Relaxed point defects in TiNa2S3 (C2/m)

Each is one defect in a periodic cell, named by the atoms that it adds and removes. Nearby atoms may have rearranged, and its site needn't be the most stable one. Unless it was free, the lattice is the bulk crystal's, which may come from another functional.

One S vacancy (Na16S23Ti8, charge +2), loosely relaxed in r2SCAN+rVV10:
47
Lattice="-5.3568 -5.5618 6.4863 -5.3568 5.5618 6.4863 -7.451 -5.5618 -6.4327" pbc="T T T"
Na -8.543 -5.523 -3.243
Na -5.329 -3.864 -3.24
S -7.589 -3.507 -1.385
S -4.407 -2.073 -1.393
S -10.443 -5.575 -1.331
S -10.833 -2.056 -1.309
S -10.876 -8.924 -1.059
Ti -9.261 -7.372 -0.174
Ti -9.584 -3.636 -0.015
Ti -6.407 -1.898 -0.013
Na -6.369 -5.531 0.07
Na -3.242 -0.011 0.054
Ti -12.821 -1.992 0.159
S -8.825 -5.613 1.386
S -5.214 -3.468 1.412
S -8.427 -2.068 1.395
S -11.983 0.032 1.391
S -5.578 0.005 1.418
S -11.636 -3.543 1.461
Na -7.477 -3.823 3.209
Na -10.603 -1.704 3.217
Na -13.87 -3.85 3.292
Na -4.292 -1.743 3.299
Na -7.48 -0.006 3.289
Na -4.28 1.709 3.277
Na -14.077 -7.246 3.42
Na -10.573 -5.42 3.402
S -6.317 -5.641 5.028
S -12.815 -1.988 5.006
S -12.595 -5.554 5.136
S -6.543 -2.082 5.12
S -9.39 0.012 5.143
S -6.539 2.053 5.135
S -9.725 -3.482 5.151
Ti -5.573 -3.944 6.296
Na -14.97 -5.55 6.516
Ti -8.565 -1.841 6.51
Na -5.356 -0.045 6.478
Ti -8.561 1.883 6.505
Ti -11.684 -3.738 6.583
S -13.799 -3.466 7.849
S -7.286 -3.475 7.889
S -10.561 -2.067 7.917
S -7.705 0.008 7.898
S -7.388 3.506 7.91
Na -12.881 -1.783 9.718
Na -9.669 0.019 9.721

One S vacancy (Na16S23Ti8, charge +2), loosely relaxed in HSE06:
47
Lattice="-5.3568 -5.5618 6.4863 -5.3568 5.5618 6.4863 -7.451 -5.5618 -6.4327" pbc="T T T"
Na -8.556 -5.526 -3.238
Na -5.325 -3.871 -3.231
S -7.601 -3.492 -1.378
S -4.418 -2.09 -1.384
S -10.428 -5.567 -1.312
S -10.849 -2.069 -1.298
S -10.895 -8.905 -1.014
Ti -9.257 -7.373 -0.182
Ti -9.588 -3.633 -0.016
Ti -6.411 -1.903 -0.011
Na -6.365 -5.519 0.072
Na -3.251 -0.01 0.06
Ti -12.817 -1.992 0.163
S -8.851 -5.614 1.37
S -5.197 -3.443 1.406
S -8.416 -2.088 1.382
S -12 0.044 1.385
S -5.603 -0.006 1.403
S -11.621 -3.531 1.453
Na -7.484 -3.83 3.205
Na -10.593 -1.691 3.213
Na -13.878 -3.854 3.291
Na -4.272 -1.737 3.309
Na -7.477 -0.004 3.278
Na -4.282 1.7 3.272
Na -14.09 -7.235 3.429
Na -10.573 -5.418 3.416
S -6.31 -5.663 5.03
S -12.8 -2.009 5.02
S -12.58 -5.551 5.149
S -6.55 -2.093 5.128
S -6.546 2.077 5.146
S -9.746 -3.466 5.161
S -9.358 0.009 5.158
Ti -5.582 -3.957 6.286
Na -14.968 -5.551 6.521
Ti -8.562 -1.852 6.51
Na -5.353 -0.033 6.469
Ti -8.558 1.891 6.503
Ti -11.682 -3.742 6.586
S -13.799 -3.448 7.83
S -7.266 -3.461 7.878
S -10.551 -2.085 7.9
S -7.721 0.007 7.876
S -7.377 3.495 7.895
Na -12.884 -1.786 9.709
Na -9.662 0.024 9.713

One S vacancy (Na16S23Ti8, charge +1, atomic moments summing to 0.9 μB), loosely relaxed in HSE06:
47
Lattice="-5.3568 -5.5618 6.4863 -5.3568 5.5618 6.4863 -7.451 -5.5618 -6.4327" pbc="T T T"
Na -8.567 -5.514 -3.227
Na -5.337 -3.871 -3.203
S -7.598 -3.492 -1.374
S -4.415 -2.091 -1.367
S -10.455 -5.577 -1.297
S -10.845 -2.079 -1.304
S -10.883 -8.925 -1.067
Ti -9.234 -7.396 -0.178
Ti -9.548 -3.653 -0.058
Na -6.367 -5.521 0.054
Ti -6.379 -1.822 0.067
Na -3.246 -0.004 0.056
Ti -12.81 -1.995 0.169
S -8.852 -5.608 1.373
S -5.198 -3.484 1.406
S -8.415 -2.093 1.39
S -11.999 0.046 1.392
S -5.577 -0.039 1.413
S -11.614 -3.518 1.455
Na -7.475 -3.814 3.23
Na -10.577 -1.696 3.221
Na -13.876 -3.86 3.281
Na -4.284 -1.739 3.292
Na -7.469 0.001 3.263
Na -4.295 1.698 3.252
Na -14.091 -7.234 3.427
Na -10.568 -5.419 3.433
S -6.295 -5.668 5.019
S -12.81 -1.986 4.979
S -12.604 -5.57 5.131
S -9.67 -3.473 5.13
S -6.504 -2.077 5.15
S -6.542 2.087 5.142
S -9.341 0.009 5.154
Ti -5.569 -3.964 6.258
Na -14.973 -5.56 6.525
Ti -11.785 -3.675 6.53
Ti -8.604 -1.901 6.478
Na -5.36 -0.011 6.483
Ti -8.559 1.878 6.522
S -7.245 -3.457 7.878
S -13.885 -3.445 7.887
S -10.546 -2.064 7.897
S -7.706 0.011 7.875
S -7.371 3.502 7.897
Na -12.877 -1.783 9.705
Na -9.659 -0.001 9.69
